Relaxed structures from a DFT study of the reaction H2(g) + CH3* → H* + CH4(g) (exchange with a surface group; the molecule's H atom bonds to the surface group's C atom, and the rest of the molecule stays on the surface) at a surface Ga atom on otherwise clean GaN(11-20)

They can include metastable forms and reference structures, such as a clean host or a free molecule. Learned potentials proposed many of the starting structures, and made any amorphous part.

A slab (CGa40H20N40), relaxed in r2SCAN+rVV10 with the first 32 atoms held:
101
Lattice="11.0051 0 0 0 10.3482 0 0 0 25" pbc="T T F"
H 3.844 2.071 6
H 9.347 2.071 6
H 1.658 4.658 6
H 7.161 4.658 6
H 3.844 7.245 6
H 9.347 7.245 6
H 1.658 9.832 6
H 7.161 9.832 6
H 1.394 2.281 6.458
H 6.897 2.281 6.458
H 4.109 4.868 6.458
H 9.611 4.868 6.458
H 1.394 7.455 6.458
H 6.897 7.455 6.458
H 4.109 10.042 6.458
H 9.611 10.042 6.458
Ga 0.917 0 7.284
Ga 6.42 0 7.284
N 0.917 1.949 7.284
N 6.42 1.949 7.284
Ga 4.585 2.587 7.284
Ga 10.088 2.587 7.284
N 4.585 4.536 7.284
N 10.088 4.536 7.284
Ga 0.917 5.174 7.284
Ga 6.42 5.174 7.284
N 0.917 7.123 7.284
N 6.42 7.123 7.284
Ga 4.585 7.761 7.284
Ga 10.088 7.761 7.284
N 4.585 9.71 7.284
N 10.088 9.71 7.284
Ga 3.646 0.026 8.867
Ga 9.147 0.026 8.869
N 3.685 1.973 8.889
N 9.188 1.972 8.89
Ga 1.854 2.616 8.869
Ga 7.358 2.622 8.871
N 1.819 4.561 8.893
N 7.307 4.565 8.905
Ga 3.652 5.201 8.873
Ga 9.14 5.199 8.87
N 3.685 7.145 8.89
N 9.189 7.145 8.888
Ga 1.854 7.787 8.87
Ga 7.357 7.784 8.87
N 1.816 9.734 8.89
N 7.319 9.732 8.886
Ga 4.61 2.611 10.446
N 6.435 7.153 10.448
Ga 0.899 0.029 10.454
Ga 6.414 0.028 10.456
N 0.934 1.981 10.456
N 6.443 1.979 10.459
Ga 10.097 2.615 10.459
N 4.577 4.561 10.471
N 10.066 4.565 10.456
Ga 0.896 5.205 10.455
Ga 6.42 5.206 10.516
N 0.929 7.154 10.455
Ga 4.605 7.793 10.451
Ga 10.092 7.787 10.46
N 4.57 9.744 10.451
N 10.069 9.739 10.454
Ga 3.649 0.016 12.089
Ga 9.151 0.016 12.097
N 3.668 1.974 12.058
N 9.176 1.962 12.072
Ga 1.847 2.615 12.092
Ga 7.364 2.627 12.102
N 1.846 4.561 12.066
N 7.303 4.562 12.117
Ga 3.661 5.222 12.052
Ga 9.128 5.183 12.098
N 3.659 7.147 12.058
N 9.168 7.133 12.069
Ga 1.844 7.789 12.094
Ga 7.335 7.757 12.106
N 1.83 9.734 12.062
N 7.342 9.714 12.054
Ga 0.739 0.148 13.441
Ga 6.242 0.106 13.424
Ga 4.778 2.667 13.426
Ga 10.273 2.729 13.443
Ga 0.723 5.33 13.417
Ga 4.786 7.904 13.416
Ga 10.258 7.905 13.442
N 6.433 1.919 13.63
N 4.597 4.538 13.626
N 10.082 4.538 13.632
N 0.93 7.135 13.647
N 6.418 7.131 13.631
N 4.557 9.717 13.639
N 10.077 9.718 13.646
N 0.943 1.96 13.651
Ga 6.528 5.257 13.841
H 4.099 4.793 14.479
H 7.214 3.524 15.606
C 7.22 4.613 15.551
H 8.243 4.966 15.687
H 6.607 5.017 16.361

A slab (CGa40H22N40), relaxed in r2SCAN+rVV10 with the first 32 atoms held:
103
Lattice="11.0051 0 0 0 10.3482 0 0 0 25" pbc="T T F"
H 3.844 2.071 6
H 9.347 2.071 6
H 1.658 4.658 6
H 7.161 4.658 6
H 3.844 7.245 6
H 9.347 7.245 6
H 1.658 9.832 6
H 7.161 9.832 6
H 1.394 2.281 6.458
H 6.897 2.281 6.458
H 4.109 4.868 6.458
H 9.611 4.868 6.458
H 1.394 7.455 6.458
H 6.897 7.455 6.458
H 4.109 10.042 6.458
H 9.611 10.042 6.458
Ga 0.917 0 7.284
Ga 6.42 0 7.284
N 0.917 1.949 7.284
N 6.42 1.949 7.284
Ga 4.585 2.587 7.284
Ga 10.088 2.587 7.284
N 4.585 4.536 7.284
N 10.088 4.536 7.284
Ga 0.917 5.174 7.284
Ga 6.42 5.174 7.284
N 0.917 7.123 7.284
N 6.42 7.123 7.284
Ga 4.585 7.761 7.284
Ga 10.088 7.761 7.284
N 4.585 9.71 7.284
N 10.088 9.71 7.284
Ga 3.646 0.026 8.867
Ga 9.148 0.025 8.869
N 3.685 1.973 8.889
N 9.188 1.972 8.889
Ga 1.854 2.616 8.868
Ga 7.359 2.622 8.87
N 1.819 4.561 8.893
N 7.307 4.565 8.905
Ga 3.652 5.201 8.872
Ga 9.14 5.2 8.87
N 3.685 7.145 8.89
N 9.19 7.146 8.89
Ga 1.853 7.787 8.871
Ga 7.358 7.784 8.87
N 1.817 9.734 8.889
N 7.319 9.731 8.886
Ga 4.61 2.61 10.445
N 6.433 7.153 10.448
Ga 0.9 0.028 10.454
Ga 6.414 0.027 10.455
N 0.934 1.981 10.455
N 6.443 1.979 10.458
Ga 10.098 2.616 10.457
N 4.576 4.56 10.47
N 10.065 4.565 10.457
Ga 0.895 5.206 10.454
Ga 6.419 5.205 10.515
N 0.93 7.155 10.457
Ga 4.603 7.794 10.452
Ga 10.093 7.786 10.466
N 4.57 9.744 10.451
N 10.071 9.739 10.453
Ga 3.658 5.223 12.048
Ga 3.649 0.014 12.09
Ga 9.156 0.015 12.096
N 3.667 1.972 12.057
N 9.176 1.962 12.069
Ga 1.847 2.615 12.091
Ga 7.365 2.627 12.1
N 1.845 4.562 12.065
N 7.301 4.562 12.118
Ga 9.128 5.186 12.099
N 3.66 7.148 12.062
N 9.169 7.136 12.07
Ga 1.839 7.789 12.101
Ga 7.338 7.756 12.101
N 1.831 9.733 12.062
N 7.344 9.713 12.053
Ga 0.735 0.148 13.437
Ga 6.245 0.109 13.421
Ga 4.777 2.667 13.422
Ga 10.276 2.728 13.439
Ga 0.722 5.333 13.416
Ga 4.793 7.902 13.416
Ga 10.237 7.901 13.474
N 6.433 1.922 13.629
N 4.593 4.539 13.623
N 10.082 4.536 13.633
N 6.43 7.131 13.64
N 4.562 9.714 13.638
N 10.075 9.725 13.648
N 0.946 1.96 13.651
N 0.922 7.137 13.65
Ga 6.521 5.248 13.837
H 4.094 4.793 14.475
H 8.587 7.292 15.05
H 9.249 7.103 15.366
C 7.186 4.587 15.556
H 8.272 4.672 15.593
H 6.92 3.541 15.709
H 6.764 5.192 16.362

A slab (CGa40H22N40), relaxed in r2SCAN+rVV10 with the first 32 atoms held:
103
Lattice="11.0051 0 0 0 10.3482 0 0 0 25" pbc="T T F"
H 3.844 2.071 6
H 9.347 2.071 6
H 1.658 4.658 6
H 7.161 4.658 6
H 3.844 7.245 6
H 9.347 7.245 6
H 1.658 9.832 6
H 7.161 9.832 6
H 1.394 2.281 6.458
H 6.897 2.281 6.458
H 4.109 4.868 6.458
H 9.611 4.868 6.458
H 1.394 7.455 6.458
H 6.897 7.455 6.458
H 4.109 10.042 6.458
H 9.611 10.042 6.458
Ga 0.917 0 7.284
Ga 6.42 0 7.284
N 0.917 1.949 7.284
N 6.42 1.949 7.284
Ga 4.585 2.587 7.284
Ga 10.088 2.587 7.284
N 4.585 4.536 7.284
N 10.088 4.536 7.284
Ga 0.917 5.174 7.284
Ga 6.42 5.174 7.284
N 0.917 7.123 7.284
N 6.42 7.123 7.284
Ga 4.585 7.761 7.284
Ga 10.088 7.761 7.284
N 4.585 9.71 7.284
N 10.088 9.71 7.284
Ga 3.647 0.026 8.867
Ga 9.147 0.026 8.868
N 3.686 1.973 8.889
N 9.189 1.972 8.89
Ga 1.855 2.616 8.869
Ga 7.358 2.622 8.871
N 1.819 4.561 8.892
N 7.307 4.565 8.905
Ga 3.653 5.202 8.872
Ga 9.14 5.199 8.87
N 3.686 7.146 8.891
N 9.188 7.145 8.888
Ga 1.854 7.787 8.87
Ga 7.357 7.784 8.87
N 1.816 9.734 8.89
N 7.319 9.732 8.886
Ga 4.61 2.611 10.446
N 6.435 7.153 10.448
Ga 0.899 0.029 10.454
Ga 6.414 0.027 10.456
N 0.934 1.982 10.456
N 6.443 1.979 10.459
Ga 10.097 2.615 10.458
N 4.576 4.561 10.47
N 10.066 4.565 10.456
Ga 0.896 5.205 10.453
Ga 6.42 5.206 10.515
N 0.928 7.154 10.455
Ga 4.605 7.792 10.455
Ga 10.091 7.787 10.46
N 4.57 9.744 10.451
N 10.07 9.739 10.454
Ga 3.651 0.015 12.09
Ga 9.151 0.016 12.097
N 3.668 1.973 12.057
N 9.176 1.962 12.072
Ga 1.848 2.615 12.091
Ga 7.363 2.627 12.102
N 1.846 4.562 12.065
N 7.303 4.561 12.116
Ga 3.662 5.223 12.051
Ga 9.127 5.183 12.097
N 3.659 7.148 12.06
N 9.168 7.134 12.069
Ga 1.845 7.789 12.091
Ga 7.332 7.756 12.109
N 1.83 9.734 12.062
N 7.343 9.714 12.054
Ga 0.739 0.15 13.439
Ga 6.24 0.104 13.422
Ga 4.779 2.665 13.425
Ga 10.273 2.73 13.442
Ga 0.721 5.328 13.414
Ga 4.777 7.9 13.433
Ga 10.259 7.905 13.441
N 6.434 1.918 13.629
N 4.598 4.536 13.624
N 10.08 4.539 13.634
N 6.415 7.132 13.632
N 4.555 9.719 13.641
N 10.079 9.718 13.646
N 0.943 1.961 13.651
N 0.933 7.134 13.651
Ga 6.528 5.258 13.838
H 4.1 4.792 14.476
H 3.047 7.144 15.203
C 7.215 4.609 15.549
H 7.311 3.524 15.564
H 3.707 7.082 15.56
H 8.19 5.054 15.747
H 6.531 4.914 16.347

A slab (Ga40H18N40), relaxed in r2SCAN+rVV10 with the first 32 atoms held:
98
Lattice="11.0051 0 0 0 10.3482 0 0 0 25" pbc="T T F"
H 3.844 2.071 6
H 9.347 2.071 6
H 1.658 4.658 6
H 7.161 4.658 6
H 3.844 7.245 6
H 9.347 7.245 6
H 1.658 9.832 6
H 7.161 9.832 6
H 1.394 2.281 6.458
H 6.897 2.281 6.458
H 4.109 4.868 6.458
H 9.611 4.868 6.458
H 1.394 7.455 6.458
H 6.897 7.455 6.458
H 4.109 10.042 6.458
H 9.611 10.042 6.458
Ga 0.917 0 7.284
Ga 6.42 0 7.284
N 0.917 1.949 7.284
N 6.42 1.949 7.284
Ga 4.585 2.587 7.284
Ga 10.088 2.587 7.284
N 4.585 4.536 7.284
N 10.088 4.536 7.284
Ga 0.917 5.174 7.284
Ga 6.42 5.174 7.284
N 0.917 7.123 7.284
N 6.42 7.123 7.284
Ga 4.585 7.761 7.284
Ga 10.088 7.761 7.284
N 4.585 9.71 7.284
N 10.088 9.71 7.284
Ga 3.643 0.025 8.865
Ga 9.155 0.019 8.873
N 3.685 1.974 8.888
N 9.19 1.969 8.888
Ga 1.849 2.615 8.871
Ga 7.366 2.611 8.867
N 1.814 4.56 8.897
N 7.317 4.558 8.891
Ga 3.638 5.205 8.862
Ga 9.153 5.212 8.871
N 3.683 7.146 8.891
N 9.196 7.152 8.899
Ga 1.843 7.788 8.878
Ga 7.368 7.787 8.872
N 1.818 9.735 8.888
N 7.319 9.733 8.888
Ga 4.608 2.612 10.439
Ga 6.412 5.218 10.446
N 10.073 9.735 10.447
Ga 0.898 0.022 10.458
Ga 6.418 0.022 10.457
N 0.933 1.979 10.453
N 6.44 1.978 10.46
Ga 10.096 2.612 10.461
N 4.573 4.566 10.472
N 10.058 4.561 10.456
Ga 0.884 5.208 10.463
N 0.927 7.151 10.455
N 6.43 7.159 10.461
Ga 4.595 7.797 10.453
Ga 10.088 7.782 10.52
N 4.574 9.746 10.45
N 3.662 1.977 12.049
Ga 3.595 5.232 12.016
Ga 3.642 0.017 12.076
N 9.178 1.947 12.063
Ga 1.828 2.611 12.098
Ga 7.38 2.591 12.091
N 7.317 4.537 12.067
N 1.819 4.558 12.083
Ga 9.161 5.221 12.107
N 9.178 7.147 12.099
N 3.643 7.153 12.064
Ga 1.78 7.791 12.126
Ga 7.385 7.781 12.105
N 1.842 9.733 12.053
N 7.346 9.725 12.065
Ga 9.193 10.332 12.118
Ga 0.726 0.116 13.44
Ga 6.275 0.128 13.44
Ga 4.765 2.618 13.418
Ga 10.289 2.699 13.442
Ga 6.319 5.357 13.42
Ga 4.732 7.943 13.417
Ga 0.692 5.368 13.464
N 4.596 4.513 13.63
N 10.071 4.5 13.621
N 6.384 7.147 13.647
N 10.086 9.714 13.647
N 4.579 9.753 13.638
N 0.962 1.938 13.653
N 6.449 1.956 13.661
N 0.897 7.159 13.651
Ga 10.083 7.822 13.858
H 4.117 4.819 14.475
H 9.298 7.247 15.064
